Relaxed structures from a DFT study of interstitial H in a stack of amorphous ZrO2 between TiN(001) electrodes

They can include metastable forms and reference structures, such as a clean host or a free molecule. Learned potentials proposed many of the starting structures, and made any amorphous part.

A periodic cell (HN65O104Ti65Zr52, net moment 0.9 μB), relaxed in r2SCAN:
287
Lattice="10.79 0 0 0 10.79 0 -0.0182 1.309 27.4217" pbc="T T T"
N 3.297 1.697 0.025
Ti 9.579 2.955 0.032
Ti 2.821 3.768 0.045
Ti 6.994 4.638 0.027
N 5.778 0.037 0.091
Ti 7.804 0.4 0.08
Ti 1.303 1.281 0.078
Ti 5.293 2.076 0.065
N 0.804 3.349 0.055
Ti 0.418 5.408 0.064
N 2.448 5.835 0.091
Ti 4.517 6.259 0.056
N 6.604 6.659 0.067
Ti 8.66 7.059 0.066
Ti 2.059 7.935 0.108
Ti 6.157 8.722 0.109
Ti 10.404 9.57 0.084
N 1.635 10.001 0.129
Ti 3.71 10.446 0.055
N 7.856 0.442 2.139
Ti 9.938 0.864 2.076
N 5.358 2.11 2.136
Ti 7.432 2.508 2.072
N 9.511 2.931 2.107
N 2.87 3.764 2.128
Ti 4.946 4.191 2.104
N 7.019 4.588 2.096
Ti 9.085 4.991 2.077
N 0.378 5.421 2.136
N 4.528 6.255 2.139
N 8.684 7.077 2.121
Ti 10.774 7.504 2.135
Ti 4.11 8.335 2.14
Ti 8.261 9.164 2.101
N 10.345 9.575 2.149
N 1.219 1.28 2.16
Ti 3.291 1.69 2.156
Ti 0.794 3.349 2.16
Ti 2.459 5.832 2.173
Ti 6.603 6.652 2.16
N 2.043 7.918 2.169
N 6.191 8.744 2.16
Ti 1.623 9.998 2.195
N 3.705 10.412 2.163
Ti 5.782 10.834 2.171
Ti 7.868 0.445 4.249
N 7.438 2.516 4.216
Ti 9.506 2.929 4.24
N 4.946 4.179 4.236
Ti 7.024 4.585 4.22
N 9.093 5.006 4.229
Ti 0.366 5.42 4.247
Ti 4.533 6.256 4.25
N 6.607 6.668 4.241
Ti 8.69 7.079 4.227
N 10.756 7.503 4.248
N 8.272 9.157 4.246
N 9.928 0.86 4.26
Ti 1.2 1.281 4.273
N 3.287 1.692 4.274
Ti 5.366 2.11 4.254
N 0.791 3.351 4.269
Ti 2.876 3.763 4.26
N 2.457 5.844 4.257
Ti 2.047 7.917 4.255
N 4.119 8.332 4.269
Ti 6.195 8.749 4.253
Ti 10.332 9.581 4.261
N 1.628 9.99 4.283
Ti 3.707 10.407 4.289
N 5.782 10.818 4.269
Ti 7.443 2.51 6.342
N 7.019 4.59 6.327
N 0.378 5.433 6.344
Ti 2.447 5.859 6.345
Ti 6.614 6.678 6.32
N 7.86 0.436 6.38
Ti 9.933 0.857 6.442
N 1.206 1.276 6.367
Ti 3.277 1.676 6.41
N 5.367 2.101 6.368
N 9.508 2.935 6.365
Ti 0.79 3.361 6.383
N 2.867 3.776 6.357
Ti 4.952 4.183 6.381
Ti 9.078 5.011 6.372
N 4.532 6.262 6.362
N 8.684 7.082 6.353
Ti 10.755 7.51 6.355
N 2.045 7.922 6.407
Ti 4.131 8.333 6.393
N 6.197 8.746 6.384
Ti 8.265 9.14 6.372
N 10.342 9.574 6.39
Ti 1.626 9.99 6.385
N 3.708 10.397 6.38
Ti 5.792 10.819 6.373
Ti 1.136 1.281 8.417
Ti 5.451 2.074 8.423
N 7.434 2.501 8.442
Ti 2.867 3.866 8.393
Ti 7.007 4.599 8.403
Ti 0.352 5.49 8.383
N 6.608 6.675 8.395
Ti 8.649 7.084 8.437
Ti 3.725 10.296 8.422
Ti 7.86 0.415 8.456
N 3.278 1.657 8.456
Ti 9.44 2.945 8.455
N 0.802 3.406 8.539
N 4.939 4.19 8.523
N 9.069 5.015 8.529
N 2.454 5.854 8.451
Ti 4.533 6.336 8.452
N 10.76 7.496 8.474
Ti 2.046 7.893 8.543
Ti 6.234 8.733 8.479
N 8.272 9.125 8.501
Ti 10.361 9.495 8.463
N 1.623 9.998 8.512
N 5.804 10.82 8.542
N 9.91 0.844 8.643
N 4.143 8.325 8.555
H 0.079 5.455 10.312
O 2.985 3.579 10.444
O 6.949 4.52 10.42
O 9.601 3.026 10.493
O 4.593 6.332 10.536
O 8.628 6.959 10.489
Zr 3.156 1.474 10.566
O 1.097 1.609 10.626
O 5.201 2.09 10.591
O 2.239 7.974 10.598
O 6.249 8.822 10.619
O 10.138 9.476 10.627
O 3.976 10.363 10.647
O 7.926 10.96 10.707
Zr 4.953 4.376 10.782
Zr 9.969 0.829 10.936
Zr 0.911 3.783 10.927
Zr 8.812 5.003 10.988
Zr 4.245 8.241 11.346
Zr 5.97 11.048 11.3
Zr 8.209 8.684 11.422
Zr 0.819 8.613 11.881
O 1.901 4.84 12.305
O 10.287 4.317 12.551
O 0.621 10.527 12.563
O 3.155 1.545 12.655
O 10.102 7.64 12.689
O 9.533 1.588 12.772
O 5.224 4.252 12.825
O 7.837 4.798 12.826
O 5.476 9.77 12.824
O 4.724 7.162 13.042
O 7.488 7.463 13.021
O 2.71 8.852 12.986
O 6.185 1.374 13.097
O 8.432 9.861 13.247
Zr 8.824 3.259 13.741
Zr 6.299 5.943 13.754
Zr 2.36 10.812 13.797
Zr 4.582 2.538 13.856
Zr 1.088 4.733 14.071
Zr 9.788 11.067 14.38
O 2.958 3.675 14.502
Zr 8.997 7.792 14.478
Zr 6.49 10.443 14.488
O 1.778 6.566 14.633
Zr 3.547 7.665 14.707
O 0.995 0.932 14.888
O 10.488 3.279 14.924
O 4.078 11.463 14.868
O 8.065 1.375 14.956
O 10.501 9.23 14.961
O 4.824 5.975 15.198
O 7.814 3.923 15.339
O 10.053 6.062 15.327
O 7.448 6.59 15.488
O 5.118 8.907 15.509
O 2.458 9.488 15.523
O 7.771 9.139 15.579
O 5.254 3.097 15.705
Zr 3.743 4.581 16.188
O 1.575 4.457 16.354
O 6.107 11.241 16.465
O 10.053 11.4 16.54
Zr 7.108 2.36 16.628
Zr 0.306 2.418 16.71
O 3.077 6.935 16.729
Zr 0.635 9.899 16.736
Zr 3.986 10.478 16.688
Zr 8.653 5.207 16.781
Zr 0.987 6.419 16.766
Zr 6.63 8.138 17.017
O 10.561 8.013 17.225
O 1.856 1.053 17.431
O 9.206 3.02 17.468
O 6.923 4.3 17.675
O 3.818 3.896 18.047
O 10.363 5.399 17.978
O 8.02 6.787 18.013
O 5.07 9.234 18.046
O 5.339 6.714 18.092
O 2.383 9.333 18.057
O 4.288 0.942 18.235
O 7.647 9.293 18.419
O 7.457 1.556 18.572
O 0.804 3.065 18.635
Zr 3.605 7.656 18.705
O 10.639 9.88 18.733
Zr 2.863 2.364 18.827
O 1.821 6.482 18.772
Zr 9.31 8.255 18.961
Zr 6.09 10.897 19.046
Zr 6.335 5.38 19.266
Zr 9.111 2.483 19.625
Zr 0.701 5.122 19.756
Zr 1.567 10.157 19.762
O 7.842 4.048 20.186
O 5.171 1.615 20.395
O 9.941 6.561 20.379
O 2.401 1.096 20.502
O 10.551 1.082 20.535
O 2.309 3.7 20.476
O 3.934 6.734 20.516
O 3.513 9.43 20.456
O 5.239 4.308 20.581
O 7.21 6.589 20.702
O 6.127 9.963 20.805
O 9.1 9.072 20.899
O 10.266 3.826 20.96
O 1.197 8.709 21.011
O 8.024 1.619 21.22
Zr 3.526 4.922 21.603
O 1.577 6.048 21.558
Zr 6.248 2.804 21.744
Zr 8.66 5.288 21.674
Zr 1.14 2.354 21.827
Zr 4.175 11.214 21.778
Zr 6.945 8.404 21.894
Zr 3.139 8.039 22.043
Zr 9.309 10.929 21.977
Zr 10.524 7.75 22.113
O 5.287 7.908 22.619
O 5.503 1.401 22.931
O 2.758 1.585 22.873
O 8.38 7.113 22.9
O 4.585 3.923 23.038
O 7.555 4.035 22.968
O 10.413 1.688 23.094
O 1.857 3.896 23.068
O 10.263 5.688 23.148
O 10.446 9.628 23.107
O 3.57 9.746 23.133
O 7.774 10.059 23.095
O 3.461 6.248 23.249
O 1.43 7.799 23.425
Zr 1.476 5.742 23.897
Zr 3.313 2.764 24.529
Zr 9.062 6.395 24.826
Zr 4.772 5.756 24.897
Zr 0.244 8.894 24.958
Zr 10.248 2.146 25.135
Zr 7.277 3.622 25.106
Zr 4.066 9.731 25.13
Zr 7.988 10.348 25.119
O 8.014 1.688 25.196
O 6.952 5.759 25.195
O 9.359 4.158 25.28
O 2.889 4.921 25.331
O 1.367 2.577 25.391
O 5.239 3.542 25.4
O 0.297 6.704 25.429
O 4.459 7.627 25.433
O 8.854 8.426 25.364
O 10.192 10.856 25.426
O 3.738 11.762 25.426
O 2.093 9.341 25.533
O 6.088 10.011 25.451
N 7.399 3.797 27.316
N 4.905 5.52 27.311
N 9.059 6.304 27.294
N 9.946 2.166 27.352
N 10.771 8.813 27.382
N 4.09 9.659 27.415
N 8.227 10.447 27.389

A periodic cell (HN65O104Ti65Zr52, net moment 0.9 μB), relaxed in r2SCAN:
287
Lattice="10.79 0 0 0 10.79 0 -0.0182 1.309 27.4217" pbc="T T T"
N 3.297 1.71 0.035
Ti 9.582 2.967 0.039
Ti 6.997 4.65 0.034
N 4.109 8.367 0.004
N 5.778 0.05 0.099
Ti 7.804 0.414 0.087
Ti 1.304 1.293 0.086
Ti 5.293 2.085 0.07
N 0.805 3.361 0.063
Ti 2.82 3.779 0.056
Ti 0.422 5.421 0.072
N 2.45 5.848 0.101
Ti 4.518 6.282 0.075
N 6.607 6.673 0.076
Ti 8.664 7.069 0.073
Ti 2.059 7.946 0.117
Ti 6.158 8.736 0.118
Ti 10.406 9.579 0.094
N 1.637 10.013 0.14
Ti 3.71 10.459 0.07
N 7.859 0.455 2.147
Ti 9.941 0.877 2.087
N 5.362 2.123 2.143
Ti 7.434 2.52 2.079
N 9.514 2.943 2.114
N 2.874 3.777 2.143
Ti 4.949 4.205 2.102
N 7.023 4.601 2.105
Ti 9.088 5.003 2.09
N 0.383 5.432 2.145
N 8.689 7.09 2.128
Ti 10.781 7.516 2.145
Ti 8.266 9.177 2.11
N 1.222 1.292 2.172
Ti 3.294 1.705 2.167
Ti 0.8 3.361 2.166
Ti 2.464 5.843 2.184
N 4.532 6.269 2.153
Ti 6.607 6.664 2.169
N 2.047 7.931 2.18
Ti 4.113 8.346 2.151
N 6.195 8.757 2.168
N 10.35 9.587 2.156
Ti 1.627 10.013 2.207
N 3.709 10.426 2.175
Ti 5.786 10.849 2.182
N 7.445 2.528 4.223
Ti 9.514 2.941 4.249
N 4.951 4.192 4.247
Ti 7.028 4.595 4.23
N 9.1 5.018 4.234
N 6.613 6.681 4.248
Ti 8.696 7.093 4.235
Ti 7.875 0.458 4.259
N 9.935 0.871 4.268
Ti 1.207 1.293 4.292
N 3.294 1.705 4.288
Ti 5.371 2.124 4.268
N 0.799 3.363 4.284
Ti 2.882 3.776 4.276
Ti 0.376 5.433 4.258
N 2.464 5.858 4.273
Ti 4.539 6.267 4.261
N 10.764 7.516 4.26
Ti 2.055 7.931 4.265
N 4.125 8.345 4.284
Ti 6.198 8.763 4.262
N 8.28 9.17 4.254
Ti 10.343 9.592 4.263
N 1.634 10.002 4.297
Ti 3.711 10.42 4.303
N 5.789 10.831 4.281
Ti 7.453 2.517 6.35
N 7.027 4.601 6.331
N 0.387 5.448 6.349
Ti 6.621 6.694 6.324
N 7.87 0.448 6.391
Ti 9.944 0.862 6.441
N 1.216 1.286 6.382
Ti 3.286 1.69 6.428
N 5.375 2.113 6.381
N 9.518 2.945 6.376
Ti 0.8 3.377 6.41
N 2.875 3.79 6.373
Ti 4.952 4.195 6.403
Ti 9.089 5.023 6.366
Ti 2.455 5.872 6.368
N 4.541 6.274 6.375
N 8.694 7.095 6.357
Ti 10.768 7.529 6.365
N 2.055 7.935 6.43
Ti 4.137 8.345 6.409
N 6.207 8.759 6.392
Ti 8.279 9.157 6.376
N 10.354 9.587 6.414
Ti 1.635 9.998 6.401
N 3.717 10.409 6.397
Ti 5.803 10.828 6.384
Ti 1.143 1.284 8.427
Ti 5.464 2.085 8.433
Ti 2.893 3.876 8.412
Ti 7.016 4.613 8.401
Ti 0.354 5.522 8.382
N 6.621 6.686 8.397
Ti 8.654 7.093 8.436
Ti 3.733 10.311 8.442
Ti 7.888 0.431 8.476
N 3.285 1.682 8.483
N 7.447 2.511 8.452
Ti 9.437 2.952 8.466
N 4.951 4.199 8.543
N 9.078 5.027 8.506
N 2.465 5.866 8.473
Ti 4.549 6.344 8.468
N 10.771 7.512 8.488
Ti 6.25 8.745 8.487
N 8.282 9.135 8.491
Ti 10.377 9.501 8.537
N 1.637 10.007 8.532
N 9.929 0.86 8.647
N 0.821 3.436 8.566
Ti 2.06 7.909 8.603
N 4.16 8.338 8.575
N 5.819 10.834 8.557
H 0.02 5.492 10.304
O 6.98 4.52 10.425
O 9.636 3.089 10.473
O 4.654 6.33 10.544
O 8.63 6.942 10.469
Zr 3.164 1.469 10.593
O 1.107 1.628 10.61
O 5.203 2.094 10.613
O 2.97 3.617 10.579
O 2.315 7.884 10.649
O 6.31 8.835 10.604
O 10.095 9.521 10.603
O 4.002 10.364 10.658
O 7.942 10.988 10.69
Zr 0.892 3.807 10.827
Zr 4.988 4.368 10.787
Zr 10.052 0.729 11.021
Zr 8.817 4.998 11
Zr 4.366 8.256 11.343
Zr 6.011 11.04 11.279
Zr 8.347 8.693 11.397
O 1.647 5.404 12.17
Zr 1.283 7.391 12.299
O 10.403 4.157 12.593
O 3.094 1.492 12.666
O 9.334 1.552 12.735
O 10.13 7.583 12.663
O 0.498 10.728 12.687
O 5.275 4.221 12.828
O 7.919 4.763 12.841
O 5.522 9.739 12.808
O 4.789 7.119 13.04
O 7.539 7.414 13.027
O 2.8 8.744 13.014
O 6.161 1.35 13.107
O 8.445 9.812 13.269
Zr 6.353 5.9 13.749
Zr 2.259 10.718 13.737
Zr 4.56 2.472 13.826
Zr 8.839 3.199 13.764
Zr 1.061 4.674 14.107
O 2.932 3.762 14.328
Zr 9.863 11.045 14.327
O 1.737 6.666 14.401
Zr 9.02 7.768 14.464
Zr 6.563 10.406 14.463
Zr 3.646 7.657 14.73
O 10.531 3.151 14.934
O 10.517 9.197 14.941
O 3.98 11.464 14.865
O 8.076 1.346 14.965
O 1.057 0.804 15.076
O 4.892 5.95 15.211
O 10.124 5.952 15.28
O 7.811 3.884 15.354
O 7.518 6.548 15.498
O 5.151 8.893 15.491
O 2.476 9.406 15.51
O 7.786 9.092 15.594
O 5.208 3.067 15.67
Zr 3.746 4.572 16.148
O 1.598 4.51 16.241
O 6.09 11.223 16.401
Zr 7.089 2.313 16.608
O 3.058 6.84 16.649
Zr 3.986 10.454 16.636
O 10.012 11.345 16.573
Zr 0.639 9.878 16.718
Zr 0.285 2.311 16.758
Zr 8.645 5.168 16.79
Zr 0.956 6.423 16.761
Zr 6.656 8.111 17.024
O 10.5 7.982 17.178
O 9.218 2.974 17.509
O 1.792 0.943 17.588
O 6.934 4.266 17.681
O 3.8 3.88 17.994
O 10.374 5.382 17.956
O 8.007 6.742 18.035
O 2.393 9.243 18.028
O 5.076 9.203 18.024
O 5.327 6.676 18.056
O 4.277 0.912 18.195
O 7.64 9.265 18.43
O 7.4 1.526 18.564
O 0.922 3.128 18.567
O 1.817 6.465 18.738
Zr 3.606 7.611 18.675
O 10.651 9.809 18.742
Zr 2.898 2.351 18.86
Zr 9.308 8.233 18.971
Zr 6.048 10.861 19.055
Zr 6.345 5.377 19.259
Zr 9.025 2.453 19.658
Zr 0.709 5.095 19.746
Zr 1.603 10.143 19.708
O 7.806 4.041 20.215
O 5.08 1.629 20.383
O 9.943 6.552 20.37
O 2.344 1.086 20.524
O 10.478 1.112 20.51
O 2.313 3.687 20.494
O 3.928 6.742 20.496
O 3.526 9.452 20.451
O 5.215 4.319 20.554
O 7.208 6.588 20.705
O 6.135 9.967 20.812
O 10.256 3.823 20.932
O 9.094 9.062 20.905
O 1.213 8.713 21.001
O 7.963 1.598 21.235
O 1.583 6.045 21.543
Zr 3.521 4.923 21.602
Zr 8.651 5.291 21.681
Zr 1.112 2.353 21.834
Zr 6.192 2.808 21.751
Zr 4.125 11.216 21.795
Zr 6.945 8.404 21.901
Zr 3.139 8.039 22.035
Zr 9.295 10.92 21.976
Zr 10.538 7.752 22.1
O 5.277 7.913 22.603
O 5.488 1.366 22.921
O 2.718 1.573 22.895
O 8.374 7.107 22.905
O 4.558 3.845 22.985
O 7.527 4.037 22.969
O 10.388 1.688 23.092
O 1.833 3.895 23.075
O 10.265 5.692 23.146
O 10.453 9.631 23.097
O 3.553 9.736 23.143
O 7.774 10.052 23.105
O 3.474 6.235 23.253
O 1.437 7.796 23.421
Zr 1.48 5.744 23.902
Zr 3.302 2.77 24.533
Zr 9.066 6.404 24.829
Zr 4.771 5.786 24.956
Zr 0.245 8.903 24.954
Zr 10.242 2.152 25.143
Zr 7.274 3.634 25.107
Zr 4.062 9.752 25.138
Zr 7.987 10.357 25.13
O 8.01 1.699 25.204
O 6.955 5.774 25.203
O 9.358 4.168 25.281
O 2.883 4.926 25.337
O 1.36 2.583 25.401
O 5.236 3.554 25.388
O 0.301 6.714 25.432
O 4.457 7.657 25.442
O 8.859 8.435 25.369
O 10.193 10.863 25.429
O 3.735 11.778 25.435
O 2.09 9.351 25.541
O 6.085 10.025 25.459
N 7.398 3.81 27.322
N 4.905 5.536 27.308
N 9.063 6.316 27.303
N 9.946 2.177 27.358
N -0.018 8.824 27.39
N 8.228 10.459 27.396
